Relaxed structures from a DFT study of Ga on Al's site in YAl3N4 (Cm)

They can include metastable forms and reference structures, such as a clean host or a free molecule. Learned potentials proposed many of the starting structures, and made any amorphous part.

A periodic cell (Al26GaN36Y9), relaxed in r2SCAN:
72
Lattice="0 -9.8123 0 9.1326 0 5.0285 -8.6343 -4.9061 5.0669" pbc="T T T"
N 0.145 -8.172 1.335
N 0.142 -4.907 1.336
N 0.146 -1.642 1.334
Al 1.856 -8.165 2.065
Al 1.849 -4.905 2.071
Al 1.856 -1.645 2.066
Al -1.35 -8.17 2.429
Al -1.343 -4.91 2.443
Al -1.349 -1.65 2.428
N -1.265 -9.816 3.383
N 4.708 -8.181 3.414
N -1.22 -6.545 3.427
N 4.707 -4.909 3.417
N -1.22 -3.275 3.428
N 4.708 -1.638 3.414
N 1.317 -8.114 3.927
N 1.279 -4.904 3.94
N 1.316 -1.692 3.927
N -4.634 -9.81 3.962
N -4.637 -6.537 3.961
N -4.636 -3.271 3.96
Al 6.315 -8.177 4.449
Al 6.315 -1.631 4.45
Al -5.519 -11.447 4.477
Ga 0.403 -9.81 4.473
Al -5.518 -8.174 4.477
Al 0.393 -6.527 4.458
Al -5.525 -4.904 4.473
Al 6.314 -4.904 4.452
Al 0.393 -3.282 4.458
Y -2.703 -9.81 5.042
Y 3.224 -8.18 5.035
Y -2.706 -6.541 5.044
Y 3.207 -4.907 5.024
Y -2.706 -3.274 5.044
Y 3.225 -1.635 5.035
N -2.565 -11.447 6.392
N 3.356 -9.814 6.389
N -2.565 -8.179 6.393
N 3.352 -6.539 6.38
N -2.568 -4.907 6.394
N 3.353 -3.276 6.379
N -5.814 -11.443 6.51
N -5.815 -8.18 6.51
N 6.016 -8.171 6.484
N 0.1 -6.541 6.505
N -5.825 -4.905 6.514
N 6.021 -4.906 6.491
N 0.1 -3.268 6.506
N 6.016 -1.64 6.485
N 0.1 -9.811 6.577
Al -0.867 -11.451 7.145
Al 5.064 -9.812 7.122
Al -0.867 -8.171 7.144
Al 5.056 -6.538 7.12
Al -0.862 -4.905 7.133
Al 5.056 -3.274 7.119
Al -4.049 -11.45 7.5
Al 1.888 -9.816 7.51
Al -4.049 -8.18 7.5
Al 1.871 -6.544 7.49
Al -4.053 -4.909 7.498
Al 1.872 -3.275 7.489
N 2.006 -11.458 8.48
N 2.005 -8.175 8.48
N 1.995 -4.909 8.473
N -1.438 -11.448 9.008
N -1.437 -8.172 9.008
N -1.428 -4.904 9.003
Y 0.501 -11.446 10.078
Y 0.501 -8.181 10.079
Y 0.502 -4.907 10.087

A periodic cell (Al26GaN36Y9, charge +2), relaxed in r2SCAN:
72
Lattice="0 -9.8123 0 9.1326 0 5.0285 -8.6343 -4.9061 5.0669" pbc="T T T"
N 0.123 -4.976 1.313
N 0.131 -1.762 1.259
N 0.112 -8.243 1.397
Al 1.832 -1.635 1.943
Al 1.857 -8.165 2.104
Al 1.827 -4.897 2.08
Al -1.427 -7.885 2.231
Al -1.374 -4.962 2.403
Al -1.297 -1.909 2.397
N 4.731 -8.131 3.363
N 4.711 -4.902 3.431
N -1.208 -6.565 3.466
N -1.274 -3.455 3.454
N 4.644 -1.635 3.462
N -0.532 -10.678 3.829
N 0.894 -11.322 3.903
N -4.516 -9.798 3.974
N 7.18 -9.803 3.953
N 1.392 -8.025 3.998
N -4.63 -6.498 3.993
N 1.284 -4.848 3.964
N -4.639 -3.262 3.963
N 7.154 -3.229 3.961
Al 6.337 -8.152 4.37
Al -5.46 -11.418 4.5
Al -5.453 -8.165 4.505
Al 0.415 -6.466 4.508
Al -5.533 -4.875 4.481
Al 6.308 -4.902 4.462
Al 0.273 -3.349 4.526
Al 6.273 -1.618 4.489
Y 2.988 -11.442 4.929
Y -2.441 -9.83 4.888
Ga 0.564 -9.494 4.856
Y -8.543 -11.513 5.021
Y 3.23 -4.878 5.035
Y 9.099 -0.056 5.024
Y -2.741 -13.056 5.082
Y 3.356 -8.129 5.061
Y -2.717 -6.517 5.076
N 3.363 -9.868 6.313
N -2.572 -8.24 6.335
N 3.358 -3.186 6.329
N -2.568 -11.331 6.358
N 3.35 -6.498 6.396
N -2.58 -4.891 6.418
N 0.083 -13.042 6.522
N -5.841 -11.439 6.513
N -5.822 -8.171 6.542
N 5.985 -8.158 6.5
N 0.083 -6.515 6.531
N -5.852 -4.896 6.533
N 6 -4.905 6.484
N 6.096 -1.623 6.577
N 0.141 -9.73 6.734
Al 5.052 -9.854 7.119
Al 5.045 -3.245 7.131
Al -0.878 -11.407 7.161
Al -0.926 -8.116 7.192
Al 5.015 -6.474 7.166
Al -0.88 -4.885 7.158
Al -4.059 -11.385 7.463
Al 1.973 -9.784 7.548
Al -4.039 -8.199 7.496
Al 1.886 -6.519 7.506
Al -4.064 -4.901 7.518
Al 1.913 -3.235 7.496
N 2.083 -11.414 8.482
N 2.099 -8.153 8.486
N 1.981 -4.865 8.485
N -1.388 -11.43 9.026
Y 0.509 -8.284 9.987

A periodic cell (Al26GaN36Y9, charge -2), relaxed in r2SCAN:
72
Lattice="0 -9.8123 0 9.1326 0 5.0285 -8.6343 -4.9061 5.0669" pbc="T T T"
Y -0.028 -9.813 0.09
N 0.132 -4.906 1.29
N 0.144 -8.125 1.37
N 0.137 -1.693 1.361
Al 1.833 -4.902 2.049
Al 1.872 -8.139 2.102
Al 1.86 -1.662 2.101
Al -1.486 -8.116 2.28
Al -1.494 -1.702 2.271
Al -1.332 -4.904 2.438
N -1.982 -9.815 2.751
N 4.694 -8.177 3.356
N -1.232 -6.563 3.4
N 4.705 -4.909 3.44
N -1.237 -3.245 3.402
N 4.689 -1.635 3.359
N 1.205 -4.895 3.907
N 1.462 -8.053 3.952
N 7.177 -6.553 3.958
N -4.595 -6.513 3.972
N -4.6 -3.298 3.967
N 7.174 -3.263 3.953
N 1.421 -1.716 3.954
N -4.593 -9.81 4.054
Al 6.286 -8.155 4.403
Al 0.404 -6.569 4.432
Al 0.396 -3.231 4.435
Al 6.282 -1.663 4.403
Al -5.451 -11.446 4.522
Al -5.45 -8.178 4.524
Al -5.526 -4.907 4.495
Al 6.305 -4.908 4.475
Ga 0.382 -9.775 4.571
Y -2.477 -9.817 4.927
Y 3.127 -4.92 4.971
Y -2.681 -13.071 5.061
Y 3.314 -11.447 5.119
Y 3.339 -8.181 5.13
Y -2.672 -6.566 5.061
N 5.887 -8.008 6.311
N 5.886 -1.814 6.308
N -2.534 -11.407 6.377
N -2.541 -8.227 6.381
N 3.307 -6.474 6.392
N -2.56 -4.912 6.39
N 3.3 -3.348 6.382
N -5.799 -11.431 6.526
N 3.463 -9.822 6.486
N -5.804 -8.187 6.53
N 0.093 -6.55 6.53
N -5.842 -4.904 6.504
N 6.029 -4.907 6.504
N 0.09 -3.264 6.532
N 0.2 -9.819 7.048
Al 5.02 -6.48 7.099
Al 5.013 -3.334 7.094
Al -0.847 -11.408 7.195
Al 5.281 -9.818 7.188
Al -0.848 -8.225 7.188
Al -0.862 -4.91 7.154
Al -4.032 -11.423 7.475
Al -4.036 -8.204 7.478
Al 1.868 -6.532 7.52
Al -4.075 -4.907 7.472
Al 1.867 -3.287 7.522
Al 2 -9.817 7.629
N 2.103 -11.508 8.54
N 2.106 -8.124 8.537
N 1.961 -4.909 8.536
N -1.436 -4.908 9.019
Y 0.514 -11.448 10.028
Y 0.512 -8.179 10.02

A periodic cell (Al26GaN36Y9, charge -1, atomic moments summing to 0.7 μB), relaxed in r2SCAN:
72
Lattice="0 -9.8123 0 9.1326 0 5.0285 -8.6343 -4.9061 5.0669" pbc="T T T"
Y -0.031 -9.813 0.08
N 0.13 -4.907 1.313
N 0.147 -8.14 1.381
N 0.145 -1.674 1.378
Al 1.863 -8.16 2.112
Al 1.833 -4.905 2.064
Al 1.859 -1.647 2.11
Al -1.467 -8.111 2.306
Al -1.468 -1.701 2.304
Al -1.341 -4.906 2.443
N -1.898 -9.813 2.845
N 4.701 -8.172 3.367
N -1.233 -6.558 3.416
N 4.716 -4.908 3.427
N -1.234 -3.253 3.416
N 4.699 -1.641 3.368
N 1.226 -4.902 3.925
N -4.599 -9.811 4.05
N 1.39 -8.117 3.984
N -4.628 -6.522 3.965
N -4.628 -3.289 3.963
N 1.378 -1.68 3.983
Al 6.304 -8.151 4.401
Al 6.303 -1.664 4.4
Al -5.478 -11.443 4.51
Al -5.479 -8.181 4.51
Al 0.393 -6.558 4.455
Al -5.541 -4.906 4.493
Al 6.321 -4.907 4.459
Al 0.391 -3.249 4.455
Ga 0.48 -9.803 4.638
Y -2.533 -9.811 4.956
Y 3.155 -4.912 4.984
Y -2.703 -13.077 5.053
Y 3.322 -11.441 5.111
Y 3.329 -8.19 5.117
Y -2.702 -6.553 5.053
N 5.92 -8.03 6.331
N 5.921 -1.786 6.33
N -2.54 -11.419 6.375
N -2.541 -8.208 6.377
N 3.309 -6.487 6.389
N -2.563 -4.909 6.386
N 3.306 -3.332 6.386
N -5.815 -11.442 6.534
N 3.474 -9.818 6.474
N -5.817 -8.181 6.534
N 0.094 -6.545 6.519
N -5.839 -4.905 6.52
N 6.023 -4.907 6.495
N 0.093 -3.268 6.519
N 0.193 -9.814 6.773
Al 5.022 -6.49 7.101
Al -0.865 -4.907 7.146
Al 5.02 -3.323 7.098
Al -0.847 -11.433 7.162
Al 5.293 -9.815 7.191
Al -0.848 -8.193 7.161
Al -4.037 -11.428 7.475
Al -4.038 -8.198 7.476
Al 1.86 -6.53 7.515
Al -4.064 -4.906 7.479
Al 1.86 -3.285 7.514
Al 1.99 -9.815 7.581
N 2.059 -11.479 8.515
N 2.058 -8.151 8.514
N 1.952 -4.908 8.53
N -1.421 -11.445 9.001
N -1.421 -8.182 9
N -1.434 -4.907 9.01
Y 0.52 -11.454 10.066
Y 0.52 -8.172 10.065

A periodic cell (Al26GaN36Y9, charge +1, atomic moments summing to 0.5 μB), relaxed in r2SCAN:
72
Lattice="0 -9.8123 0 9.1326 0 5.0285 -8.6343 -4.9061 5.0669" pbc="T T T"
N 0.133 -4.947 1.302
N 0.145 -1.745 1.26
N 0.083 -8.251 1.442
Al 1.842 -1.641 1.959
Al 1.839 -8.171 2.111
Al 1.832 -4.893 2.072
Al -1.488 -8.02 2.372
Al -1.37 -4.949 2.395
Al -1.278 -1.874 2.409
N 4.715 -8.146 3.348
N -1.196 -6.505 3.439
N 4.711 -4.911 3.417
N -1.265 -3.439 3.442
N 4.652 -1.641 3.455
N 0.973 -11.388 3.916
N -0.444 -10.743 3.866
N -4.64 -13.067 3.964
N -4.54 -9.799 3.987
N 1.407 -8.017 4.008
N -4.624 -6.495 3.977
N 1.297 -4.846 3.953
N 7.152 -3.225 3.952
Al 6.315 -8.139 4.385
Al -5.481 -11.42 4.506
Al -5.459 -8.159 4.497
Al 0.411 -6.452 4.48
Al -5.531 -4.876 4.479
Al 6.308 -4.899 4.45
Al 0.29 -3.344 4.52
Al 6.278 -1.611 4.486
Ga 0.544 -9.476 4.839
Y -2.448 -9.844 4.867
Y 3.016 -11.428 4.955
Y -2.696 -6.546 5.036
Y 3.232 -4.859 5.029
Y 9.095 -0.034 5.044
Y -2.727 -13.078 5.071
Y -8.584 -11.528 5.074
Y 3.377 -8.122 5.085
N 3.372 -9.859 6.346
N -2.572 -8.257 6.329
N -2.565 -11.371 6.356
N 5.918 -8.105 6.402
N 3.332 -6.466 6.397
N -2.582 -4.926 6.401
N 3.354 -3.183 6.351
N -5.85 -11.443 6.515
N -5.813 -8.171 6.533
N 0.079 -6.519 6.527
N -5.851 -4.899 6.53
N 5.998 -4.883 6.467
N 0.084 -3.244 6.525
N 6.099 -1.614 6.565
N 0.143 -9.732 6.73
Al 5.088 -9.813 7.13
Al 5.019 -6.46 7.135
Al 5.053 -3.233 7.13
Al -0.881 -11.417 7.155
Al -0.928 -8.123 7.184
Al -0.887 -4.892 7.156
Al -4.057 -11.403 7.451
Al -4.034 -8.202 7.487
Al 1.874 -6.507 7.505
Al -4.064 -4.909 7.504
Al 1.9 -3.235 7.507
Al 1.964 -9.79 7.559
N 2.046 -11.419 8.508
N 2.093 -8.145 8.48
N 1.975 -4.864 8.499
N -1.456 -14.7 9.015
N -1.396 -11.424 9.014
Y 0.506 -8.261 9.985

A periodic cell (Al26GaN36Y9), relaxed in r2SCAN:
72
Lattice="0 -9.8123 0 9.1326 0 5.0285 -8.6343 -4.9061 5.0669" pbc="T T T"
N 0.134 -8.169 1.34
N 0.135 -1.649 1.341
N 0.151 -4.909 1.351
Al 1.834 -8.165 2.078
Al 1.856 -4.907 2.087
Al 1.836 -1.646 2.079
Al -1.339 -8.179 2.455
Al -1.333 -4.911 2.456
Al -1.338 -1.644 2.455
N -1.205 -9.818 3.433
N -1.208 -6.546 3.441
N 4.72 -4.911 3.423
N -1.206 -3.277 3.442
N 4.729 -8.129 3.459
N 4.73 -1.692 3.459
N 1.286 -8.176 3.947
N 1.287 -1.634 3.947
N -4.628 -9.812 3.968
N -4.637 -6.538 3.964
N 1.292 -4.905 3.956
N -4.637 -3.273 3.966
Al -5.516 -11.447 4.48
Al 0.403 -9.812 4.465
Al -5.515 -8.177 4.48
Al 6.34 -8.172 4.469
Al 0.403 -6.541 4.471
Al -5.529 -4.906 4.463
Al 6.33 -4.906 4.455
Al 0.405 -3.271 4.472
Al 6.341 -1.642 4.469
Y -2.695 -9.816 5.047
Y 3.215 -8.179 5.039
Y -2.705 -6.546 5.047
Y 3.226 -4.907 5.034
Y -2.704 -3.272 5.048
Y 3.216 -1.64 5.039
Y -8.619 -11.442 5.058
Y -8.62 -8.188 5.058
Y -8.614 -4.909 5.07
N -2.558 -11.45 6.397
N 3.366 -9.815 6.386
N -2.557 -8.182 6.399
N 3.362 -6.543 6.386
N -2.512 -4.909 6.381
N 3.364 -3.274 6.387
N -5.815 -11.448 6.523
N 0.113 -9.814 6.508
N -5.815 -8.177 6.524
N 6.032 -8.176 6.506
N 0.118 -6.548 6.512
N -5.892 -4.905 6.484
N 6.031 -4.907 6.498
N 0.117 -3.267 6.512
N 6.032 -1.637 6.506
Al -0.853 -11.448 7.138
Al 5.069 -9.813 7.127
Al -0.851 -8.179 7.138
Al 5.067 -6.542 7.124
Al -0.83 -4.908 7.149
Al 5.068 -3.271 7.126
Al -4.041 -11.44 7.504
Al 1.883 -9.817 7.493
Al -4.041 -8.193 7.504
Al 1.879 -6.55 7.492
Ga -4.075 -4.91 7.503
Al 1.879 -3.274 7.491
N 2.009 -11.452 8.475
N 2.01 -8.183 8.477
N 1.993 -4.912 8.467
N -1.414 -11.443 9.009
N -1.413 -8.182 9.008
N -1.416 -4.906 9.016

A periodic cell (Al26GaN36Y9, charge +2), relaxed in r2SCAN:
72
Lattice="0 -9.8123 0 9.1326 0 5.0285 -8.6343 -4.9061 5.0669" pbc="T T T"
Y -0.135 -9.813 0.102
N 0.152 -8.164 1.366
N 0.15 -4.907 1.405
N 0.152 -1.65 1.366
Al 1.859 -8.125 2.088
Al 1.864 -4.907 2.119
Al 1.859 -1.687 2.086
Al -1.32 -8.143 2.522
Al -1.355 -4.906 2.489
Al -1.32 -1.669 2.521
Ga 5.101 -9.811 2.879
N -1.201 -9.811 3.434
N 4.771 -4.908 3.4
N 4.793 -8.058 3.547
N -1.298 -6.516 3.542
N -1.298 -3.293 3.539
N 4.795 -1.754 3.543
N 1.276 -8.162 3.937
N -4.64 -6.57 3.906
N -4.639 -3.24 3.905
N 1.277 -1.647 3.935
N -4.565 -9.811 3.96
N 1.296 -4.904 3.983
Al 0.408 -9.812 4.444
Al -5.486 -4.905 4.427
Al 6.378 -4.906 4.448
Al -5.477 -11.419 4.457
Al -5.477 -8.205 4.457
Al 6.373 -8.034 4.537
Al 0.383 -6.535 4.467
Al 0.383 -3.276 4.466
Al 6.374 -1.777 4.536
Y 3.199 -8.181 5.037
Y 3.259 -4.91 5.021
Y 3.199 -1.637 5.035
Y -8.556 -11.422 5.084
Y -2.651 -9.816 5.065
Y -8.556 -8.204 5.084
Y -2.837 -6.41 5.188
Y -2.834 -3.411 5.188
N -4.34 -4.897 6.19
N -2.554 -11.531 6.373
N 3.405 -9.816 6.375
N -2.554 -8.102 6.372
N 3.405 -6.543 6.373
N -5.875 -4.905 6.416
N 3.403 -3.276 6.373
N -5.793 -11.442 6.526
N 0.112 -9.813 6.483
N -5.792 -8.183 6.525
N 6.106 -8.175 6.49
N 0.158 -6.572 6.489
N 6.055 -4.905 6.474
N 0.159 -3.242 6.49
N 6.107 -1.637 6.49
Al -0.826 -11.448 7.124
Al 5.116 -9.813 7.116
Al -0.827 -8.178 7.125
Al 5.117 -6.549 7.106
Al 5.116 -3.262 7.106
Al -0.139 -4.907 7.34
Al 1.965 -13.009 7.492
Al -4.034 -11.43 7.501
Al 1.904 -9.814 7.474
Al -4.034 -8.199 7.5
Al 1.966 -6.617 7.492
N 1.756 -4.907 8.396
N 2.039 -11.419 8.476
N 2.04 -8.208 8.475
N -1.522 -4.905 8.762
N -1.335 -11.418 8.997
N -1.334 -8.205 8.998

A periodic cell (Al26GaN36Y9, charge +4), relaxed in r2SCAN:
72
Lattice="0 -9.8123 0 9.1326 0 5.0285 -8.6343 -4.9061 5.0669" pbc="T T T"
Y -0.153 -9.793 0.117
N 0.146 -8.118 1.368
N 0.152 -4.897 1.41
N 0.169 -1.623 1.379
Al 1.859 -4.843 2.127
Al 1.81 -1.773 2.168
Al 1.642 -7.728 2.265
Al -1.347 -8.146 2.519
Al -1.361 -4.894 2.48
Al -1.319 -1.661 2.532
Ga 5.183 -9.867 2.976
N -1.195 -9.799 3.429
N 4.775 -4.913 3.398
N 4.816 -8.095 3.486
N -1.269 -6.517 3.54
N -1.301 -3.288 3.557
N 4.81 -1.792 3.569
N -4.589 -6.573 3.878
N -4.633 -3.28 3.94
N -4.567 -9.823 3.954
N 1.259 -8.106 4.02
N 1.29 -4.885 3.99
N 1.272 -1.639 3.973
Al -5.557 -4.947 4.147
Al -5.479 -11.431 4.438
Al -5.465 -8.205 4.42
Al 6.376 -4.906 4.449
Al 0.398 -9.798 4.47
Al 6.389 -8.024 4.522
Al 0.372 -6.484 4.549
Al 0.377 -3.27 4.499
Al 6.392 -1.829 4.575
Y -8.585 -11.381 5.04
Y 3.242 -8.181 5.027
Y 3.268 -4.901 5.024
Y -2.656 -9.805 5.057
Y -8.543 -8.185 5.08
Y -2.767 -6.406 5.13
Y 3.211 -1.659 5.061
Y -2.79 -3.417 5.189
N -5.598 -5.256 6.197
N -4.361 -4.977 6.236
N -2.568 -11.53 6.347
N 3.407 -9.813 6.37
N -2.559 -8.074 6.354
N 3.395 -6.545 6.375
N 3.402 -3.292 6.414
N 0.101 -9.807 6.478
N -5.794 -8.159 6.534
N 6.107 -8.18 6.465
N 0.13 -6.555 6.506
N 6.059 -4.91 6.473
N 0.134 -3.245 6.497
N 6.114 -1.649 6.507
N -5.805 -11.402 6.563
Al -0.843 -11.435 7.11
Al 5.116 -9.823 7.113
Al -0.842 -8.184 7.128
Al 5.127 -6.558 7.073
Al 5.127 -3.271 7.118
Al -0.166 -4.902 7.356
Al 1.921 -12.994 7.474
Al -4.025 -11.42 7.498
Al 1.902 -9.813 7.466
Al -4.021 -8.211 7.498
Al 1.92 -6.65 7.452
N 1.724 -4.921 8.378
N 2.037 -11.422 8.47
N 2.041 -8.211 8.466
N -1.509 -4.92 8.798
N -1.356 -11.413 8.973
N -1.322 -8.226 8.999

A periodic cell (Al26GaN36Y9, charge -2), relaxed in r2SCAN:
72
Lattice="0 -9.8123 0 9.1326 0 5.0285 -8.6343 -4.9061 5.0669" pbc="T T T"
N 0.063 -8.134 1.346
N 0.053 -1.705 1.343
N 0.141 -4.916 1.402
Al 1.813 -8.243 2.037
Al 1.801 -1.599 2.029
Al 1.858 -4.914 2.112
Al -1.359 -8.158 2.488
Al -1.375 -4.911 2.47
Al -1.365 -1.666 2.487
Ga 4.42 -9.8 2.753
N -1.213 -9.819 3.438
N 4.761 -4.906 3.397
N -1.27 -6.519 3.493
N -1.27 -3.305 3.495
N 4.893 -7.895 3.596
N 4.882 -1.907 3.586
N 1.22 -8.157 3.92
N -4.644 -6.533 3.927
N -4.648 -3.284 3.928
N 1.223 -1.661 3.915
N -4.646 -9.814 3.957
N 7.258 -9.81 4.025
N 1.306 -4.91 3.984
Al -5.617 -4.912 4.342
Al -5.516 -11.464 4.446
Al 0.397 -9.815 4.446
Al -5.516 -8.163 4.446
Al 6.37 -4.906 4.434
Al 6.431 -8.126 4.544
Al 0.372 -6.535 4.473
Al 0.372 -3.284 4.472
Al 6.424 -1.683 4.538
Y 3.227 -8.222 4.899
Y 3.225 -1.584 4.899
Y -2.71 -9.812 5.016
Y 3.278 -4.907 5.029
Y -8.557 -11.429 5.074
Y -8.565 -8.219 5.067
Y -2.767 -6.489 5.127
Y -8.507 -4.917 5.105
Y -2.768 -3.322 5.126
N -6.263 -4.925 6.118
N 3.344 -6.579 6.337
N 3.341 -3.231 6.333
N -2.538 -11.429 6.369
N 3.385 -9.81 6.353
N -2.54 -8.194 6.368
N -5.813 -11.467 6.513
N 0.128 -9.813 6.485
N -5.816 -8.173 6.513
N 0.061 -6.545 6.494
N -2.647 -4.904 6.548
N 6.006 -4.905 6.47
N 0.064 -3.264 6.491
N 6.049 -8.173 6.554
N 6.043 -1.64 6.551
Al -0.838 -11.435 7.131
Al 5.061 -9.812 7.108
Al -0.84 -8.188 7.129
Al 5.037 -6.566 7.097
Al 5.034 -3.246 7.097
Al -0.897 -4.904 7.215
Al 1.911 -9.811 7.45
Al 1.848 -6.554 7.408
Al 1.847 -3.256 7.409
Al -3.994 -11.408 7.516
Al -3.998 -8.217 7.513
N 1.925 -4.905 8.307
N 2.016 -11.45 8.44
N 2.015 -8.172 8.441
N -1.305 -11.398 9.011
N -1.314 -8.22 9.007

A periodic cell (Al26GaN36Y9, charge -1, atomic moments summing to 0.6 μB), relaxed in r2SCAN:
72
Lattice="0 -9.8123 0 9.1326 0 5.0285 -8.6343 -4.9061 5.0669" pbc="T T T"
N 0.104 -8.15 1.336
N 0.103 -1.669 1.337
N 0.135 -4.91 1.373
Al 1.815 -8.179 2.064
Al 1.846 -4.908 2.098
Al 1.814 -1.636 2.064
Al -1.352 -8.163 2.462
Al -1.365 -4.909 2.462
Al -1.352 -1.656 2.463
Ga 4.448 -9.815 2.598
N -1.201 -9.815 3.416
N 4.733 -4.911 3.411
N 4.802 -8.021 3.477
N -1.247 -6.53 3.466
N -1.247 -3.289 3.467
N 4.803 -1.801 3.479
N 1.247 -8.152 3.931
N 1.246 -1.662 3.932
N -4.636 -9.812 3.963
N 7.239 -9.813 3.991
N -4.641 -6.54 3.952
N 1.289 -4.907 3.967
N -4.642 -3.274 3.952
Al 0.407 -9.813 4.442
Al -5.557 -4.908 4.422
Al 6.34 -4.907 4.444
Al -5.521 -11.452 4.462
Al -5.52 -8.175 4.462
Al 6.369 -8.151 4.486
Al 0.382 -6.533 4.473
Al 0.382 -3.282 4.473
Al 6.37 -1.665 4.486
Y -2.693 -9.815 5.011
Y 3.218 -8.209 4.956
Y 3.242 -4.907 5.033
Y 3.218 -1.604 4.955
Y -2.739 -13.109 5.096
Y -8.603 -11.43 5.059
Y -8.601 -8.201 5.059
Y -2.738 -6.523 5.096
Y -8.567 -4.91 5.082
N -2.55 -11.43 6.373
N 3.372 -9.814 6.382
N -2.55 -8.202 6.375
N 3.348 -6.565 6.36
N -5.991 -4.908 6.37
N 3.346 -3.25 6.358
N -5.822 -11.449 6.515
N 0.12 -9.814 6.492
N -5.823 -8.18 6.516
N 6.037 -8.172 6.516
N 0.082 -6.542 6.507
N -2.607 -4.91 6.48
N 6.009 -4.907 6.482
N 0.081 -3.273 6.506
N 6.036 -1.642 6.517
Al -0.851 -11.441 7.128
Al 5.059 -9.813 7.112
Al -0.85 -8.187 7.129
Al 5.043 -6.556 7.112
Al 5.042 -3.258 7.111
Al -0.882 -4.908 7.182
Al -4.024 -11.412 7.495
Al 1.895 -9.814 7.47
Al -4.025 -8.22 7.495
Al 1.865 -6.551 7.454
Al 1.864 -3.265 7.454
N 1.974 -4.908 8.409
N 2.004 -11.45 8.463
N 2.005 -8.178 8.462
N -1.377 -11.423 9.002
N -1.376 -8.203 9.003

A periodic cell (Al26GaN36Y9, charge +1, atomic moments summing to 0.6 μB), relaxed in r2SCAN:
72
Lattice="0 -9.8123 0 9.1326 0 5.0285 -8.6343 -4.9061 5.0669" pbc="T T T"
Y 0.02 -9.813 0.02
N 0.125 -8.168 1.355
N 0.153 -4.907 1.409
N 0.126 -1.645 1.355
Al 1.831 -8.131 2.088
Al 1.867 -4.906 2.121
Al 1.832 -1.678 2.087
Al -1.333 -8.156 2.51
Al -1.351 -4.906 2.501
Al -1.333 -1.654 2.511
N 4.771 -4.907 3.41
N -1.203 -9.811 3.451
N 4.832 -8.081 3.534
N -1.291 -6.528 3.538
N -1.291 -3.282 3.536
N 4.834 -1.731 3.532
N 1.273 -8.162 3.945
N -4.611 -6.582 3.895
N -4.612 -3.23 3.892
N 1.272 -1.647 3.943
N -4.581 -9.812 3.966
N 1.292 -4.905 3.985
Al -5.472 -11.436 4.445
Al -5.472 -8.19 4.446
Al -5.458 -4.906 4.407
Al 0.405 -9.811 4.458
Al 0.38 -6.536 4.479
Al 6.377 -4.906 4.464
Al 0.38 -3.276 4.478
Al 6.402 -8.073 4.556
Al 6.403 -1.738 4.557
Y 3.218 -8.188 5.014
Y 3.253 -4.91 5.027
Y 3.216 -1.631 5.012
Y -8.559 -11.424 5.087
Y -2.664 -9.814 5.069
Y -8.558 -8.202 5.087
Y -2.825 -6.404 5.2
Y -2.824 -3.412 5.198
N -4.442 -4.898 6.169
N -2.54 -11.517 6.385
N 3.4 -9.817 6.372
N -2.54 -8.112 6.385
N 3.402 -6.558 6.354
N -5.967 -4.904 6.426
N 3.401 -3.261 6.352
N -5.793 -11.45 6.536
N 0.119 -9.813 6.496
N -5.792 -8.174 6.536
N 6.085 -8.179 6.503
N 0.166 -6.569 6.514
N 6.054 -4.906 6.483
N 0.166 -3.245 6.512
N 6.088 -1.633 6.504
Al -0.821 -11.447 7.138
Al 5.106 -9.813 7.125
Al -0.821 -8.179 7.139
Al 5.109 -6.56 7.106
Al 5.109 -3.253 7.105
Al -0.511 -4.907 7.169
Al -4.019 -11.437 7.51
Al 1.909 -9.815 7.478
Al -4.019 -8.19 7.511
Al 1.959 -6.573 7.495
Al 1.959 -3.242 7.495
Ga -3.504 -4.905 7.845
N 1.975 -4.908 8.435
N 2.037 -11.433 8.475
N 2.038 -8.196 8.474
N -1.467 -4.906 8.882
N -1.338 -11.42 9.013
N -1.338 -8.204 9.014

A periodic cell (Al26GaN36Y9, charge +3, atomic moments summing to 0.7 μB), relaxed in r2SCAN:
72
Lattice="0 -9.8123 0 9.1326 0 5.0285 -8.6343 -4.9061 5.0669" pbc="T T T"
Y -0.15 -9.811 0.104
N 0.162 -8.169 1.374
N 0.15 -4.908 1.412
N 0.161 -1.645 1.372
Al 1.825 -8.063 2.136
Al 1.863 -4.906 2.126
Al 1.826 -1.747 2.132
Al -1.318 -8.15 2.526
Al -1.354 -4.908 2.491
Al -1.317 -1.668 2.527
Ga 5.138 -9.813 2.936
N -1.194 -9.814 3.437
N 4.778 -4.906 3.394
N 4.805 -8.06 3.532
N 4.804 -1.754 3.533
N -1.29 -6.525 3.552
N -1.292 -3.294 3.554
N -4.62 -6.553 3.926
N -4.623 -3.257 3.926
N -4.561 -9.812 3.965
N 1.284 -8.159 3.96
N 1.302 -4.906 3.989
N 1.282 -1.652 3.957
Al -5.541 -4.907 4.318
Al 6.381 -4.905 4.449
Al -5.47 -11.423 4.457
Al 0.411 -9.813 4.46
Al -5.47 -8.2 4.457
Al 6.384 -8.014 4.542
Al 0.393 -6.53 4.487
Al 0.393 -3.283 4.485
Al 6.383 -1.799 4.544
Y 3.218 -8.171 5.048
Y 3.273 -4.907 5.027
Y 3.213 -1.651 5.045
Y -8.555 -11.43 5.083
Y -2.647 -9.812 5.068
Y -8.554 -8.198 5.084
Y -2.79 -6.379 5.182
Y -2.794 -3.431 5.183
N -4.419 -4.905 6.23
N -2.551 -11.544 6.361
N 3.412 -9.818 6.375
N -2.552 -8.08 6.36
N 3.41 -6.538 6.39
N -5.814 -4.915 6.363
N 3.41 -3.281 6.391
N -5.792 -11.447 6.536
N 0.109 -9.812 6.484
N -5.793 -8.178 6.535
N 6.111 -8.174 6.489
N 0.158 -6.566 6.494
N 6.064 -4.907 6.48
N 0.158 -3.245 6.494
N 6.114 -1.641 6.492
Al -0.825 -11.446 7.123
Al 5.12 -9.814 7.12
Al -0.825 -8.177 7.124
Al 5.126 -6.547 7.112
Al 5.126 -3.267 7.112
Al -0.146 -4.906 7.341
Al 1.952 -12.995 7.483
Al -4.027 -11.423 7.496
Al 1.911 -9.814 7.475
Al -4.028 -8.203 7.495
Al 1.952 -6.632 7.482
N 1.749 -4.908 8.388
N 2.045 -11.418 8.48
N 2.046 -8.21 8.478
N -1.525 -4.906 8.763
N -1.331 -11.41 8.993
N -1.329 -8.212 8.993
